Relaxed crystal structures

Sn5Te6 (R-3m), relaxed in r2SCAN+rVV10:
{"group": "R-3m", "cell": {"a": 4.34, "c": 64.353}, "sites": [["Sn", "3a", 0, 0, 0], ["Sn", "6c", 0, 0, 0.2744], ["Sn", "6c", 0, 0, 0.4524], ["Te", "6c", 0, 0, 0.0855], ["Te", "6c", 0, 0, 0.1897], ["Te", "6c", 0, 0, 0.3617]]}

Sn2Te3 (R-3m), relaxed in r2SCAN+rVV10:
{"group": "R-3m", "cell": {"a": 4.245, "c": 30.452}, "sites": [["Sn", "6c", 0, 0, 0.3973], ["Te", "3a", 0, 0, 0], ["Te", "6c", 0, 0, 0.2149]]}

SnSbTe3 (P21/m), relaxed in r2SCAN+rVV10:
{"group": "P2_1/m", "cell": {"a": 7.295, "b": 4.27, "c": 10.387, "beta": 90.48}, "sites": [["Sn", "2e", 0.0859, 0.25, 0.1882], ["Sb", "2e", 0.41, 0.25, 0.807], ["Te", "2e", 0.0747, 0.25, 0.6462], ["Te", "2e", 0.4241, 0.25, 0.3543], ["Te", "2e", 0.749, 0.25, 0.9994]]}

SnSbTe3 (R3m), relaxed in r2SCAN+rVV10:
{"group": "R3m", "cell": {"a": 4.235, "c": 31.005}, "sites": [["Sn", "3a", 0, 0, 0.3967], ["Sb", "3a", 0, 0, 0.601], ["Te", "3a", 0, 0, -0.0024], ["Te", "3a", 0, 0, 0.7836], ["Te", "3a", 0, 0, 0.2113]]}
